Relaxed structures from a DFT study of these cases:
- an inhibitor layer of phenol (bound by phenol → C6H5O* + ½ H2) on bare Cu(111)
- a full inhibitor layer of phenol (bound by phenol → C6H5O* + ½ H2) on bare Cu(111)

They can include metastable forms and reference structures, such as a clean host or a free molecule. Learned potentials proposed many of the starting structures, and made any amorphous part.

A slab (C36Cu108H30O6), relaxed in r2SCAN+rVV10 with the first 54 atoms held:
180
Lattice="13.0813 0 0 -6.5407 11.3288 0 0 0 25" pbc="T T F"
Cu 2.907 0 6
Cu 7.267 0 6
Cu 11.628 0 6
Cu 0.727 1.259 6
Cu 5.087 1.259 6
Cu 9.448 1.259 6
Cu -1.454 2.518 6
Cu 2.907 2.518 6
Cu 7.267 2.518 6
Cu 0.727 3.776 6
Cu 5.087 3.776 6
Cu 9.448 3.776 6
Cu -1.454 5.035 6
Cu 2.907 5.035 6
Cu 7.267 5.035 6
Cu -3.634 6.294 6
Cu 0.727 6.294 6
Cu 5.087 6.294 6
Cu -1.454 7.553 6
Cu 2.907 7.553 6
Cu 7.267 7.553 6
Cu -3.634 8.811 6
Cu 0.727 8.811 6
Cu 5.087 8.811 6
Cu -5.814 10.07 6
Cu -1.453 10.07 6
Cu 2.907 10.07 6
Cu 1.454 0 8.056
Cu 5.814 0 8.056
Cu 10.174 0 8.056
Cu -0.727 1.259 8.056
Cu 3.634 1.259 8.056
Cu 7.994 1.259 8.056
Cu 1.454 2.518 8.056
Cu 5.814 2.518 8.056
Cu 10.174 2.518 8.056
Cu -0.727 3.776 8.056
Cu 3.634 3.776 8.056
Cu 7.994 3.776 8.056
Cu -2.907 5.035 8.056
Cu 1.454 5.035 8.056
Cu 5.814 5.035 8.056
Cu -0.727 6.294 8.056
Cu 3.634 6.294 8.056
Cu 7.994 6.294 8.056
Cu -2.907 7.553 8.056
Cu 1.454 7.553 8.056
Cu 5.814 7.553 8.056
Cu -5.087 8.811 8.056
Cu -0.727 8.811 8.056
Cu 3.634 8.811 8.056
Cu -2.907 10.07 8.056
Cu 1.454 10.07 8.056
Cu 5.814 10.07 8.056
Cu 6.533 1.242 10.066
Cu 2.176 1.251 10.136
Cu 10.881 1.259 10.092
Cu -0.023 2.482 10.13
Cu 4.346 2.503 10.1
Cu 8.718 2.51 10.089
Cu 2.186 3.759 10.09
Cu 6.528 3.777 10.127
Cu 10.896 3.772 10.127
Cu -0.008 5.026 10.079
Cu 4.353 5.013 10.081
Cu 8.725 5.017 10.121
Cu -2.189 6.285 10.133
Cu 6.55 6.282 10.091
Cu -0.012 7.531 10.096
Cu 8.711 7.535 10.088
Cu 4.349 7.55 10.091
Cu -2.175 8.785 10.105
Cu 2.176 8.796 10.088
Cu 4.342 10.047 10.088
Cu -4.374 10.067 10.086
Cu -0.007 10.055 10.067
Cu -2.204 11.315 10.1
Cu 2.181 11.316 10.13
Cu 6.545 11.316 10.089
Cu 2.174 6.281 10.15
Cu 6.534 8.8 10.162
Cu 5.084 6.284 12.039
Cu 5.075 11.318 12.04
Cu 5.112 1.216 12.109
Cu 9.381 1.194 12.148
Cu 7.229 2.468 12.093
Cu 0.721 3.75 12.066
Cu -1.467 4.986 12.143
Cu 2.887 5.064 12.144
Cu -3.61 6.294 12.145
Cu 0.756 6.284 12.144
Cu -3.615 8.809 12.07
Cu 0.695 8.834 12.076
Cu -1.439 10.066 12.128
Cu 0.688 11.309 12.125
Cu 0.691 1.286 12.189
Cu -1.413 2.5 12.19
Cu 2.898 2.465 12.168
Cu 5.119 3.741 12.152
Cu 9.412 3.772 12.15
Cu 7.225 4.946 12.166
Cu 2.865 7.521 12.165
Cu -1.485 7.622 12.201
Cu 7.249 7.589 12.172
Cu 5.125 8.813 12.174
Cu 7.257 10.04 12.164
Cu 2.853 10.091 12.157
Cu -3.55 11.297 12.158
O 10.139 2.416 13.546
O 3.611 3.806 13.544
O 7.935 6.246 13.519
O -0.717 6.283 13.538
O 3.638 8.798 13.544
O 1.528 0.021 13.552
H 4.26 6.144 14.524
H 8.497 0.795 14.782
H 1.233 5.044 14.752
C 1.668 0.031 14.904
C 10.084 2.237 14.897
C 3.903 4.049 14.855
C -0.585 6.178 14.89
C 7.925 6.221 14.883
C 3.591 8.933 14.899
H -3.057 10.215 14.863
H 7.972 4.078 14.981
H 1.581 8.192 15.043
H 5.591 9.698 15.024
H 7.853 8.357 15.052
H -0.111 1.192 15.221
H -1.425 3.644 15.29
C 4.241 5.341 15.262
H -2.385 7.275 15.305
C 9.161 1.346 15.444
C 0.499 5.481 15.424
H 3.592 2.012 15.454
C -3.781 10.722 15.496
C 7.96 5.001 15.553
C 7.883 7.417 15.595
C 2.435 8.578 15.592
C 4.703 9.418 15.584
C 0.732 0.698 15.694
C 10.948 2.949 15.726
C -1.535 6.753 15.732
C 3.859 3.011 15.783
C 4.527 5.598 16.594
C 9.109 1.169 16.82
C 0.634 5.36 16.8
C 7.968 4.982 16.94
H 4.787 6.606 16.896
C -3.629 10.758 16.876
C 7.889 7.387 16.984
C 2.402 8.698 16.975
C 4.656 9.54 16.966
C 0.898 0.731 17.072
C 10.883 2.766 17.101
C 4.152 3.279 17.115
C -1.393 6.624 17.108
H 8.4 0.463 17.235
H 1.487 4.824 17.201
H -2.777 10.263 17.328
H 7.997 4.029 17.453
C 4.483 4.566 17.526
H 7.857 8.323 17.531
H 1.506 8.402 17.508
H 5.522 9.929 17.491
C -0.312 5.931 17.647
C 1.984 0.097 17.67
H 0.165 1.256 17.674
C 9.969 1.876 17.654
H -1.531 3.338 17.736
C 7.936 6.172 17.66
C 3.511 9.177 17.667
H 4.113 2.467 17.832
H -2.147 7.055 17.756
H 4.712 4.766 18.566
H 2.109 0.127 18.745
H 9.922 1.736 18.728
H -0.21 5.832 18.722
H 7.939 6.152 18.744
H 3.482 9.274 18.746
